Relaxed point defects in TcV4Ru (Cmmm)

Each is one defect in a periodic cell, named by the atoms that it adds and removes. Nearby atoms may have rearranged, and its site needn't be the most stable one. Unless it was free, the lattice is the bulk crystal's, which may come from another functional.

One V vacancy (Ru10Tc10V39), relaxed in r2SCAN:
59
Lattice="8.4096 0 -4.2076 2.1024 -4.5113 8.4152 -4.2048 -9.0227 0" pbc="T T T"
Tc 6.304 -4.519 -4.202
Ru 2.1 -9.027 -2.107
V 2.148 -6.045 -2.102
V 6.257 -6.048 -2.106
Ru 4.203 -4.506 -2.105
V 6.315 -3.019 -2.104
V 4.23 -1.479 -2.105
V 8.411 -1.438 -2.105
V 2.111 -10.52 0.002
Tc 0 -9.02 0
Tc 4.206 -9.025 0.003
V -2.116 -7.533 0.014
V 2.113 -7.534 -0.015
V 6.296 -7.537 -0.017
V 0.001 -6.017 -0.002
V 4.207 -6.042 -0.043
Tc 2.107 -4.519 -0.004
Tc 6.3 -4.52 -0.007
V 0 -3.013 0.003
V 4.203 -3.008 0.003
V 8.405 -3.006 -0.004
V 2.097 -1.498 -0.002
V -0.023 -10.503 2.107
V 4.208 -10.513 2.098
Ru -2.1 -9.027 2.105
Ru 2.092 -9.018 2.114
Ru 6.313 -9.026 2.117
V -0.003 -7.504 2.104
V 4.206 -7.516 2.097
V 2.11 -6.019 2.095
V 6.302 -6.017 2.093
Ru -0.001 -4.504 2.103
Ru 4.202 -4.508 2.099
Ru 8.4 -4.506 2.093
V 2.096 -3.015 2.1
V 6.309 -3.006 2.102
V -0.007 -12.023 4.205
V 4.213 -12.043 4.222
V -2.112 -10.52 4.207
V 2.109 -10.523 4.208
V 6.303 -10.549 4.24
Tc 0.005 -9.017 4.219
Tc 4.208 -9.027 4.21
V 2.106 -7.513 4.212
V 6.313 -7.518 4.208
V -0.006 -6.013 4.204
V 4.207 -6.012 4.213
V 8.418 -6.01 4.208
Tc 2.104 -4.504 4.209
Tc 6.3 -4.507 4.196
V -2.107 -12.025 6.318
V 2.106 -12.019 6.311
V -0.004 -10.529 6.32
Ru 2.107 -9.022 6.314
V -0.002 -7.518 6.313
V 4.204 -7.521 6.316
V 2.101 -5.998 6.324
Ru 4.218 -4.506 6.302
Tc 2.103 -4.514 8.413

One Tc vacancy (Ru10Tc9V40), relaxed in r2SCAN:
59
Lattice="8.4096 0 -4.2076 2.1024 -4.5113 8.4152 -4.2048 -9.0227 0" pbc="T T T"
V 4.205 -7.558 -2.164
V 8.411 -1.465 -2.163
Ru 2.104 -9.023 -2.101
V 2.11 -6.026 -2.111
V 6.299 -6.026 -2.11
Ru 4.205 -4.506 -2.103
V 6.318 -2.998 -2.108
V 4.205 -1.512 -2.103
Tc -0.005 -9.023 -0.003
Tc 4.206 -9.024 -0.005
V -2.165 -7.555 0
V 2.106 -7.514 -0.002
V 6.303 -7.512 -0.002
V -0.006 -6.026 -0.003
V 4.209 -6.019 -0.008
Tc -2.102 -4.511 0
Tc 2.105 -4.513 -0.004
Tc 6.31 -4.509 -0.001
V 0.002 -3.041 0.001
V 4.2 -3.002 0.003
V 8.415 -3.001 -0.004
V 2.042 -1.468 -0.002
V 6.314 -1.507 0
V -0.003 -10.531 2.098
V 4.212 -10.534 2.109
Ru -2.103 -9.024 2.106
Ru 2.106 -9.023 2.104
Ru 6.309 -9.019 2.104
V 0 -7.515 2.098
V 4.204 -7.519 2.105
V 2.103 -6.015 2.102
V 6.308 -6.019 2.109
Ru -0.002 -4.515 2.104
Ru 4.201 -4.511 2.103
Ru 8.41 -4.51 2.102
V 2.095 -3 2.099
V 6.311 -3.003 2.11
V 4.266 -12.066 4.209
V -0.007 -12.027 4.208
V -2.108 -10.533 4.211
V 2.107 -10.532 4.204
V 6.305 -10.493 4.206
Tc -0.003 -9.025 4.208
Tc 4.203 -9.021 4.211
V 2.098 -7.515 4.215
V 6.313 -7.508 4.21
V 0.004 -6.022 4.21
V 4.201 -6.02 4.21
V 8.472 -5.979 4.208
Tc 2.101 -4.51 4.213
Tc 6.312 -4.511 4.211
V 2.102 -12.022 6.31
V -0.011 -10.536 6.315
Ru 2.102 -9.028 6.31
V 0.009 -7.508 6.318
V 4.197 -7.508 6.319
Ru 4.203 -4.511 6.309
V -2.104 -12.07 6.37
V 2.103 -5.976 6.371

One Ru vacancy (Ru9Tc10V40), relaxed in r2SCAN:
59
Lattice="8.4096 0 -4.2076 2.1024 -4.5113 8.4152 -4.2048 -9.0227 0" pbc="T T T"
Ru 2.105 -9.022 -2.103
V 4.269 -7.559 -2.102
V 2.106 -6.018 -2.107
V 6.303 -5.97 -2.105
Ru 4.203 -4.504 -2.101
V 6.313 -2.995 -2.101
V 4.2 -1.507 -2.1
V 8.475 -1.463 -2.102
V 6.306 -7.558 -0.069
Tc 0.006 -9.022 -0.005
Tc 4.199 -9.023 0.005
V 2.101 -7.509 -0.002
V -0.008 -6.022 0.004
V 4.211 -6.024 -0.009
Tc 2.103 -4.516 -0.002
Tc 6.307 -4.507 0.002
V 0.004 -2.999 0.007
V 4.199 -2.998 0.009
V 8.418 -3 -0.004
V 6.308 -1.514 0.002
V -2.106 -7.557 0.067
V 2.103 -1.465 0.069
V -0.064 -10.486 2.102
V 4.211 -10.529 2.103
Ru 2.099 -9.024 2.103
Ru 6.307 -9.024 2.1
V -0.065 -7.559 2.102
V 4.209 -7.516 2.1
V 2.096 -6.028 2.101
V 6.312 -6.02 2.096
Ru 0 -4.511 2.104
Ru 4.206 -4.518 2.101
Ru 8.41 -4.509 2.1
V 2.107 -3.053 2.105
V 6.303 -3.005 2.107
V -2.098 -10.488 4.14
V -0.005 -12.025 4.204
V 4.207 -12.024 4.215
V 2.1 -10.532 4.2
V 6.313 -10.532 4.212
Tc 0.008 -9.024 4.214
Tc 4.208 -9.023 4.209
V 2.101 -7.514 4.202
V 6.306 -7.517 4.207
V -0.004 -6.024 4.201
V 4.206 -6.017 4.208
V 8.411 -6.02 4.213
Tc 2.102 -4.515 4.21
Tc 6.304 -4.511 4.206
Tc 10.504 -4.51 4.201
V -2.097 -12.024 6.308
V 2.096 -12.028 6.312
V -0.006 -10.533 6.315
Ru 2.102 -9.025 6.315
V -0.003 -7.514 6.308
V 4.2 -7.514 6.319
V 2.105 -6.02 6.314
Ru 4.205 -4.51 6.315
Tc 0.001 -9.019 8.413
